Relaxed crystal structures

Ba24NiHf5O36 (P-3), relaxed in r2SCAN:
{"group": "P-3", "cell": {"a": 10.343, "c": 12.873}, "sites": [["Ba", "2c", 0, 0, 0.2432], ["Ba", "2d", "1/3", "2/3", 0.0818], ["Ba", "2d", "1/3", "2/3", 0.5818], ["Ba", "6g", 0.0018, 0.364, 0.7485], ["Ba", "6g", 0.0283, 0.332, 0.4157], ["Ba", "6g", 0.0279, 0.7026, 0.9192], ["Ni", "1a", 0, 0, 0], ["Hf", "1b", 0, 0, 0.5], ["Hf", "2d", "1/3", "2/3", 0.3316], ["Hf", "2d", "1/3", "2/3", 0.8328], ["O", "6g", 0.0157, 0.8521, 0.0878], ["O", "6g", 0.0224, 0.1765, 0.5964], ["O", "6g", 0.1554, 0.6408, 0.427], ["O", "6g", 0.1575, 0.5099, 0.9275], ["O", "6g", 0.1783, 0.6872, 0.7358], ["O", "6g", 0.1829, 0.4869, 0.2358]]}

Ba24Hf5ReO36 (P-3), relaxed in r2SCAN:
{"group": "P-3", "cell": {"a": 10.369, "c": 12.89}, "sites": [["Ba", "2c", 0, 0, 0.2525], ["Ba", "2d", "1/3", "2/3", 0.0827], ["Ba", "2d", "1/3", "2/3", 0.5827], ["Ba", "6g", 0.0005, 0.362, 0.2498], ["Ba", "6g", 0.028, 0.3328, 0.9162], ["Ba", "6g", 0.0283, 0.6981, 0.4176], ["Hf", "1a", 0, 0, 0], ["Hf", "2d", "1/3", "2/3", 0.3331], ["Hf", "2d", "1/3", "2/3", 0.8326], ["Re", "1b", 0, 0, 0.5], ["O", "6g", 0.0193, 0.8474, 0.593], ["O", "6g", 0.0227, 0.1763, 0.096], ["O", "6g", 0.1565, 0.6426, 0.9281], ["O", "6g", 0.157, 0.5125, 0.4284], ["O", "6g", 0.1795, 0.689, 0.237], ["O", "6g", 0.181, 0.4891, 0.7368]]}

Ba24CrHf5O36 (P-1), relaxed in r2SCAN:
{"group": "P-1", "cell": {"a": 10.346, "b": 10.347, "c": 12.879, "alpha": 89.88, "beta": 89.9, "gamma": 60.07}, "sites": [["Ba", "2i", 0.0009, 0.9992, 0.755], ["Ba", "2i", 0.0019, 0.3627, 0.2518], ["Ba", "2i", 0.0281, 0.304, 0.5837], ["Ba", "2i", 0.0299, 0.6727, 0.0824], ["Ba", "2i", 0.2993, 0.0262, 0.082], ["Ba", "2i", 0.3043, 0.6676, 0.5843], ["Ba", "2i", 0.3276, 0.7006, 0.9206], ["Ba", "2i", 0.3315, 0.3322, 0.9175], ["Ba", "2i", 0.3325, 0.9718, 0.4159], ["Ba", "2i", 0.3338, 0.3342, 0.4175], ["Ba", "2i", 0.3612, 0.6384, 0.249], ["Ba", "2i", 0.3637, 0.9987, 0.7484], ["Cr", "1a", 0, 0, 0], ["Hf", "1b", 0, 0, 0.5], ["Hf", "2i", 0.333, 0.3334, 0.6677], ["Hf", "2i", 0.3342, 0.3321, 0.1667], ["O", "2i", 0.018, 0.8378, 0.9135], ["O", "2i", 0.0223, 0.1543, 0.4036], ["O", "2i", 0.1455, 0.0168, 0.9126], ["O", "2i", 0.1533, 0.8242, 0.4033], ["O", "2i", 0.1556, 0.4861, 0.5722], ["O", "2i", 0.1571, 0.352, 0.0727], ["O", "2i", 0.1709, 0.8476, 0.0942], ["O", "2i", 0.1769, 0.9772, 0.5957], ["O", "2i", 0.1794, 0.5084, 0.263], ["O", "2i", 0.1806, 0.3051, 0.7631], ["O", "2i", 0.3042, 0.5121, 0.7641], ["O", "2i", 0.3127, 0.1781, 0.2642], ["O", "2i", 0.3539, 0.4875, 0.0707], ["O", "2i", 0.3578, 0.1564, 0.5719], ["O", "2i", 0.4856, 0.3586, 0.5728], ["O", "2i", 0.4899, 0.1563, 0.0718], ["O", "2i", 0.49, 0.6889, 0.7372], ["O", "2i", 0.4898, 0.8186, 0.2364]]}

Ba24CrHf5O36 (P-1), relaxed in r2SCANh:
{"group": "P-1", "cell": {"a": 10.33, "b": 10.332, "c": 12.86, "alpha": 89.88, "beta": 89.91, "gamma": 60.06}, "sites": [["Ba", "2i", 0.0008, 0.9993, 0.755], ["Ba", "2i", 0.0019, 0.3628, 0.2519], ["Ba", "2i", 0.0282, 0.3039, 0.5837], ["Ba", "2i", 0.0299, 0.6729, 0.0823], ["Ba", "2i", 0.2991, 0.0264, 0.082], ["Ba", "2i", 0.3042, 0.6676, 0.5843], ["Ba", "2i", 0.3274, 0.7008, 0.9206], ["Ba", "2i", 0.3316, 0.3323, 0.9175], ["Ba", "2i", 0.3325, 0.9717, 0.4159], ["Ba", "2i", 0.3338, 0.3342, 0.4176], ["Ba", "2i", 0.3613, 0.6382, 0.2492], ["Ba", "2i", 0.3638, 0.9987, 0.7483], ["Cr", "1a", 0, 0, 0], ["Hf", "1b", 0, 0, 0.5], ["Hf", "2i", 0.333, 0.3334, 0.6678], ["Hf", "2i", 0.3342, 0.3322, 0.1667], ["O", "2i", 0.0181, 0.8381, 0.9137], ["O", "2i", 0.0224, 0.1541, 0.4036], ["O", "2i", 0.1452, 0.0167, 0.9128], ["O", "2i", 0.1533, 0.8242, 0.4034], ["O", "2i", 0.1556, 0.486, 0.5722], ["O", "2i", 0.1572, 0.352, 0.0727], ["O", "2i", 0.1702, 0.8482, 0.0938], ["O", "2i", 0.1768, 0.9772, 0.5957], ["O", "2i", 0.1795, 0.5084, 0.263], ["O", "2i", 0.1809, 0.305, 0.7631], ["O", "2i", 0.3041, 0.512, 0.7641], ["O", "2i", 0.3126, 0.1783, 0.2642], ["O", "2i", 0.3539, 0.4875, 0.0708], ["O", "2i", 0.3579, 0.1565, 0.5719], ["O", "2i", 0.4855, 0.3587, 0.5728], ["O", "2i", 0.4898, 0.1564, 0.0719], ["O", "2i", 0.49, 0.689, 0.7372], ["O", "2i", 0.4897, 0.8184, 0.2364]]}

Ba24Hf5ReO36 (P-3), relaxed in r2SCANh:
{"group": "P-3", "cell": {"a": 10.354, "c": 12.869}, "sites": [["Ba", "2c", 0, 0, 0.2525], ["Ba", "2d", "1/3", "2/3", 0.0828], ["Ba", "2d", "1/3", "2/3", 0.5828], ["Ba", "6g", 0.0005, 0.3623, 0.2497], ["Ba", "6g", 0.0282, 0.3328, 0.9163], ["Ba", "6g", 0.0285, 0.6983, 0.4177], ["Hf", "1a", 0, 0, 0], ["Hf", "2d", "1/3", "2/3", 0.3332], ["Hf", "2d", "1/3", "2/3", 0.8327], ["Re", "1b", 0, 0, 0.5], ["O", "6g", 0.0196, 0.8477, 0.593], ["O", "6g", 0.0227, 0.1762, 0.096], ["O", "6g", 0.1572, 0.5124, 0.4285], ["O", "6g", 0.1566, 0.6427, 0.9282], ["O", "6g", 0.1795, 0.6889, 0.2371], ["O", "6g", 0.1811, 0.4891, 0.7369]]}

Ba24Hf5RuO36 (P-3), relaxed in r2SCAN:
{"group": "P-3", "cell": {"a": 10.376, "c": 12.846}, "sites": [["Ba", "2c", 0, 0, 0.2573], ["Ba", "2d", "1/3", "2/3", 0.0824], ["Ba", "2d", "1/3", "2/3", 0.5826], ["Ba", "6g", 0.0007, 0.3623, 0.2491], ["Ba", "6g", 0.0278, 0.332, 0.9159], ["Ba", "6g", 0.028, 0.6977, 0.418], ["Hf", "1a", 0, 0, 0], ["Hf", "2d", "1/3", "2/3", 0.3329], ["Hf", "2d", "1/3", "2/3", 0.8325], ["Ru", "1b", 0, 0, 0.5], ["O", "6g", 0.0203, 0.8467, 0.5905], ["O", "6g", 0.0223, 0.1758, 0.0968], ["O", "6g", 0.1562, 0.6422, 0.928], ["O", "6g", 0.1569, 0.5124, 0.4283], ["O", "6g", 0.1795, 0.6889, 0.2366], ["O", "6g", 0.1814, 0.4886, 0.7365]]}

Ba24Hf5VO36 (P-1), relaxed in r2SCAN:
{"group": "P-1", "cell": {"a": 10.35, "b": 10.36, "c": 12.875, "alpha": 89.86, "beta": 89.98, "gamma": 60.05}, "sites": [["Ba", "2i", 0.0002, 0.6386, 0.7496], ["Ba", "2i", 0.0012, 0.9998, 0.745], ["Ba", "2i", 0.0258, 0.3013, 0.5802], ["Ba", "2i", 0.0281, 0.6673, 0.0844], ["Ba", "2i", 0.2992, 0.6706, 0.5805], ["Ba", "2i", 0.3042, 0.028, 0.0836], ["Ba", "2i", 0.3274, 0.9718, 0.4159], ["Ba", "2i", 0.3322, 0.6959, 0.9161], ["Ba", "2i", 0.3328, 0.3352, 0.9174], ["Ba", "2i", 0.3354, 0.3296, 0.4174], ["Ba", "2i", 0.3623, 0.6386, 0.2504], ["Ba", "2i", 0.3633, 0.002, 0.7531], ["Hf", "1a", 0, 0, 0], ["Hf", "2i", 0.3321, 0.3331, 0.6667], ["Hf", "2i", 0.3338, 0.333, 0.1675], ["V", "1b", 0, 0, 0.5], ["O", "2i", 0.0187, 0.1517, 0.4069], ["O", "2i", 0.0227, 0.8238, 0.904], ["O", "2i", 0.1504, 0.8297, 0.4076], ["O", "2i", 0.1544, 0.0225, 0.9041], ["O", "2i", 0.1566, 0.3579, 0.0721], ["O", "2i", 0.1575, 0.4874, 0.5704], ["O", "2i", 0.1603, 0.9818, 0.5833], ["O", "2i", 0.1758, 0.8466, 0.097], ["O", "2i", 0.1782, 0.3116, 0.7635], ["O", "2i", 0.1832, 0.5093, 0.2641], ["O", "2i", 0.3086, 0.1793, 0.2626], ["O", "2i", 0.3107, 0.5095, 0.7621], ["O", "2i", 0.353, 0.1558, 0.5729], ["O", "2i", 0.3586, 0.486, 0.0727], ["O", "2i", 0.4862, 0.1563, 0.0713], ["O", "2i", 0.4858, 0.6966, 0.7365], ["O", "2i", 0.4882, 0.3532, 0.5715], ["O", "2i", 0.4918, 0.8209, 0.2361]]}
